Relaxed structures from a DFT study of one Pt atom on free-standing pristine monolayer 1T-SnS2

They can include metastable forms and reference structures, such as a clean host or a free molecule. Learned potentials proposed many of the starting structures, and made any amorphous part.

A slab (PtS32Sn16), relaxed in r2SCAN+rVV10:
49
Lattice="14.6204 0 0 -7.3102 12.6617 0 0 0 17" pbc="T T F"
S 1.064 2.726 6.899
S 11.728 2.726 6.899
S 6.395 11.96 6.899
S 4.569 2.637 7.126
S 8.221 2.637 7.126
S -0.914 5.838 7.096
S 2.739 5.807 7.126
S 6.396 5.804 7.129
S 10.051 5.807 7.125
S -2.745 8.969 7.095
S 0.914 8.968 7.095
S 4.565 8.969 7.125
S 8.225 8.969 7.125
S -4.54 12.118 7.096
S -0.915 12.137 7.095
S 2.711 12.118 7.095
Sn -0.914 1.583 7.615
Sn 2.777 1.553 8.592
Sn 6.395 1.57 8.586
Sn 10.013 1.552 8.592
Sn 4.566 4.748 8.596
Sn 8.225 4.748 8.597
Sn -2.734 4.797 8.592
Sn 0.904 4.797 8.594
Sn -4.558 7.922 8.585
Sn -0.915 7.933 8.567
Sn 2.728 7.922 8.585
Sn 6.395 7.917 8.596
Sn -6.352 11.063 8.592
Sn -2.727 11.071 8.568
Sn 0.897 11.071 8.566
Sn 4.522 11.063 8.593
S 4.608 0.509 10.049
S 8.183 0.509 10.049
S 2.711 3.677 10.03
S 6.395 3.688 10.049
S 10.081 3.677 10.03
S -2.746 6.904 10.049
S 0.915 6.905 10.049
S 4.562 6.863 10.049
S 8.228 6.863 10.049
S -4.533 10 10.05
S -0.915 10.025 10.036
S 2.702 10 10.049
S 6.395 10.059 10.03
S 1.078 0.433 10.101
S 11.713 0.433 10.101
Pt -0.915 1.583 10.1
S -0.916 3.885 10.101

A slab (PtS32Sn16), relaxed in r2SCAN+rVV10:
49
Lattice="14.6204 0 0 -7.3102 12.6617 0 0 0 17" pbc="T T F"
S 6.395 12.136 6.348
S 0.974 2.683 6.517
S 11.815 2.682 6.518
S 4.562 8.894 6.518
S 8.227 8.893 6.518
S -4.503 12.167 6.517
S 2.671 12.168 6.517
S -0.916 5.809 6.577
S 2.76 5.793 6.617
S 10.029 5.793 6.618
S -2.739 8.967 6.577
S 0.907 8.967 6.577
S -0.916 12.159 6.617
S 4.587 2.651 6.663
S 8.201 2.651 6.664
S 6.395 5.779 6.663
Sn -0.916 1.613 7.799
Sn -6.374 11.065 7.799
Sn 4.542 11.066 7.799
Sn -0.916 7.915 8.038
Sn -2.741 11.075 8.05
Sn 0.908 11.075 8.049
Sn 2.762 1.598 8.079
Sn 6.394 1.574 8.142
Sn 10.026 1.598 8.079
Sn -2.741 4.754 8.051
Sn 0.909 4.755 8.05
Sn 4.559 4.753 8.143
Sn 8.23 4.754 8.143
Sn -4.565 7.915 8.051
Sn 2.733 7.915 8.05
Sn 6.394 7.886 8.079
S 0.781 0.453 9.396
S 12.008 0.453 9.396
S -0.916 3.647 9.447
S -4.612 10.048 9.447
S 2.78 10.048 9.446
S 6.394 10.177 9.396
S -2.734 6.865 9.512
S 0.903 6.865 9.512
S -0.916 10.014 9.511
S 4.561 0.495 9.563
S 8.228 0.494 9.563
S 2.707 3.707 9.563
S 6.394 3.694 9.602
S 10.082 3.706 9.564
S 4.541 6.882 9.563
S 8.248 6.882 9.564
Pt 6.395 12.134 10.652

A slab (PtS32Sn16), relaxed in r2SCAN+rVV10:
49
Lattice="14.6204 0 0 -7.3102 12.6617 0 0 0 17" pbc="T T F"
S 8.222 2.639 6.089
S 0.91 2.66 6.057
S 4.597 2.657 6.057
S 11.846 2.657 6.06
S -0.918 5.811 6.084
S 2.74 5.811 6.084
S 6.394 5.805 6.089
S 10.049 5.804 6.09
S 8.221 8.934 6.058
S -2.739 8.965 6.084
S 0.911 8.97 6.085
S 4.562 8.965 6.084
S -4.553 12.124 6.056
S -0.91 12.133 6.083
S 2.733 12.133 6.084
S 6.376 12.126 6.058
Sn 2.793 1.615 7.479
Sn 13.65 1.615 7.483
Sn 0.911 4.749 7.543
Sn -0.915 7.916 7.549
Sn 2.737 7.916 7.549
Sn 8.222 11.018 7.481
Sn -2.744 11.08 7.542
Sn 0.911 11.078 7.549
Sn 4.567 11.081 7.543
Sn 6.402 1.577 7.554
Sn 10.04 1.577 7.555
Sn 8.221 4.749 7.554
Sn -2.743 4.76 7.556
Sn 4.565 4.76 7.554
Sn -4.562 7.911 7.555
Sn 6.384 7.911 7.555
S 0.913 0.529 8.886
S 4.568 0.532 9.002
S 8.221 0.529 9.02
S 11.874 0.531 9.003
S -0.92 3.695 9.004
S 2.742 3.693 9.002
S 6.392 3.693 9.012
S 10.05 3.693 9.013
S -2.744 6.86 9.02
S 0.911 6.857 9.012
S 4.566 6.859 9.02
S 8.221 6.861 9.012
S -4.573 10.022 9.003
S -0.919 10.026 9.012
S 2.741 10.026 9.012
S 6.396 10.022 9.002
Pt 0.938 0.53 10.944

A slab (PtS32Sn16), relaxed in r2SCAN+rVV10:
49
Lattice="14.6204 0 0 -7.3102 12.6617 0 0 0 17" pbc="T T F"
S 6.332 12.197 6.075
S 11.726 3 6.421
S 2.374 12.038 6.406
S 1.121 2.789 6.7
S -0.969 5.921 6.875
S 0.836 8.943 6.885
S -1.154 12.16 6.943
S 4.598 2.742 7.003
S 8.151 2.731 7.006
S 2.806 5.892 6.967
S 9.913 5.984 7.079
S 4.814 8.847 7.061
S -2.958 9.026 7.179
S -4.841 12.192 7.174
S 6.428 5.977 7.267
Sn -1.056 1.863 7.422
Sn 4.363 11.201 7.465
S 8.194 9.256 7.842
Pt -7.073 12.273 8.101
Sn 0.836 11.11 8.237
Sn 0.885 4.822 8.28
Sn 11.826 4.778 8.274
Sn 6.393 1.604 8.444
Sn 10.032 1.576 8.368
Sn -0.94 7.954 8.436
Sn 2.719 8.004 8.405
Sn 2.818 1.643 8.452
Sn 4.564 4.797 8.531
Sn 8.211 4.734 8.594
Sn -2.809 11.121 8.589
Sn 10.079 7.829 8.807
Sn 6.394 7.904 9.044
S 5.457 12.644 9.131
S -0.947 3.447 9.456
S 2.84 10.242 9.541
S 8.111 0.429 9.827
S 0.909 6.857 9.844
S 2.613 3.72 9.865
S 10.144 3.773 9.889
S -0.85 10.06 9.873
S 4.592 0.606 9.957
S 6.342 3.67 10.003
S -2.613 6.713 9.965
S 4.362 6.842 10.073
Sn 8.274 10.609 10.058
S 1.129 0.408 10.195
S 8.284 6.677 10.26
S -4.132 9.833 10.525
S 6.328 9.616 10.925

A slab (PtS32Sn16), relaxed in r2SCAN+rVV10:
49
Lattice="14.6204 0 0 -7.3102 12.6617 0 0 0 17" pbc="T T F"
S 4.58 8.802 6.898
S 2.601 12.23 6.898
S 6.558 12.229 6.9
S 0.924 2.648 7.127
S 4.58 2.646 7.13
S 8.236 2.648 7.127
S 11.89 2.681 7.096
S -0.901 5.811 7.095
S 2.75 5.811 7.126
S 6.41 5.811 7.127
S 10.061 5.811 7.095
S -2.73 8.979 7.095
S 0.894 8.96 7.095
S 8.265 8.96 7.096
S -4.557 12.141 7.126
S -0.905 12.141 7.126
Sn 4.579 11.087 7.614
Sn -0.911 1.639 8.594
Sn 2.75 1.59 8.598
Sn 6.409 1.59 8.598
Sn 10.071 1.639 8.594
Sn -2.731 4.775 8.567
Sn 0.913 4.764 8.585
Sn 4.58 4.759 8.598
Sn 8.247 4.764 8.586
Sn -4.542 7.913 8.567
Sn -0.919 7.913 8.567
Sn 2.707 7.905 8.591
Sn 6.453 7.905 8.594
Sn -6.348 11.056 8.594
Sn -2.73 11.073 8.585
Sn 0.887 11.057 8.591
S 0.895 0.519 10.031
S 8.264 0.518 10.03
S -0.899 3.747 10.05
S 0.888 6.843 10.049
S 8.273 6.842 10.05
S -2.73 6.867 10.037
S 4.579 6.901 10.03
S -4.517 10.013 10.05
S -0.942 10.013 10.049
S 4.58 0.53 10.05
S 11.89 0.727 10.102
S 2.747 3.705 10.05
S 6.413 3.705 10.05
S 10.06 3.747 10.05
S 2.588 9.938 10.098
S 6.573 9.937 10.102
Pt 4.58 11.088 10.1

A slab (PtS32Sn16), relaxed in r2SCAN+rVV10:
49
Lattice="14.6204 0 0 -7.3102 12.6617 0 0 0 17" pbc="T T F"
S 0.978 3.051 6.076
S 11.436 2.834 6.477
S -0.98 5.989 6.742
S 6.175 12.259 6.806
Sn -0.969 2.058 6.942
S 2.942 5.825 6.927
S 9.919 5.954 7.036
S 0.962 8.997 6.998
S 2.711 12.061 7.043
S 8.154 2.607 7.127
S -2.839 8.894 7.113
S 4.691 8.946 7.135
S 6.396 5.81 7.155
S -0.808 12.237 7.174
S 4.465 2.425 7.458
S 8.252 9.22 7.545
S 1.847 0.022 7.868
Sn 0.911 4.762 7.958
Sn -2.774 4.838 8.195
Sn 10.113 1.546 8.411
Sn -0.907 7.932 8.408
Sn 2.74 7.87 8.469
Sn 4.486 11.024 8.547
Sn 4.586 4.663 8.594
Sn 8.245 4.713 8.564
Sn -2.728 11.09 8.635
Sn 0.911 11.063 8.557
Sn 6.419 7.845 8.72
Sn -4.522 7.889 8.728
Sn 6.469 1.557 8.762
Pt 14.377 0.394 8.899
S -0.89 3.41 9.16
Sn 2.942 1.466 9.533
Sn 8.36 10.804 9.578
S 0.877 6.69 9.735
S 12.145 0.474 9.826
S 10.263 3.64 9.822
S 2.491 3.82 9.938
S -2.608 6.683 9.923
S 4.498 6.775 10.033
S -0.845 9.935 9.996
S 2.707 9.925 9.998
S 8.459 0.507 10.057
S 6.469 3.724 10.114
S 8.273 6.745 10.126
S 6.183 9.877 10.3
S 4.931 0.631 10.594
S -4.423 9.666 10.582
S 0.973 0.47 10.924

A slab (PtS32Sn16), relaxed in r2SCAN+rVV10:
49
Lattice="14.6204 0 0 -7.3102 12.6617 0 0 0 17" pbc="T T F"
S 6.417 12.061 6.652
S 4.596 8.72 6.999
S 8.239 8.72 6.999
S -4.429 12.292 7.027
S 2.644 12.292 7.028
S -2.71 8.96 7.145
S 0.925 8.96 7.145
S -0.892 12.173 7.191
S 4.554 2.644 7.326
S 8.281 2.643 7.327
S -0.893 5.793 7.279
S 2.751 5.752 7.252
S 6.418 5.798 7.334
S 10.084 5.752 7.251
S 0.878 2.675 7.361
S 11.957 2.675 7.361
Sn -6.217 10.935 7.945
Sn 4.433 10.936 7.945
Sn -4.54 7.897 8.626
Sn -0.893 7.941 8.642
Sn 2.755 7.897 8.628
Sn -2.708 11.083 8.607
Sn 0.923 11.083 8.608
Sn 6.418 1.591 8.745
Sn 2.696 1.584 8.812
Sn 10.139 1.584 8.813
Sn 4.587 4.737 8.787
Sn 8.248 4.737 8.787
Sn -2.745 4.815 8.779
Sn 0.96 4.816 8.779
Sn 6.418 7.922 8.8
Sn -0.892 1.879 8.979
Pt 6.419 11.951 9.164
S -4.69 10.118 9.865
S 2.906 10.118 9.866
S -0.893 10.038 10.096
S 4.58 0.473 10.153
S 8.255 0.474 10.154
S 6.418 3.669 10.245
S 4.529 6.861 10.177
S 8.307 6.861 10.176
S -2.733 6.966 10.16
S 0.948 6.966 10.161
S 0.939 0.588 10.34
S 11.897 0.588 10.34
S 2.748 3.713 10.255
S 10.088 3.713 10.255
S -0.893 3.921 10.348
S 6.419 9.831 10.329
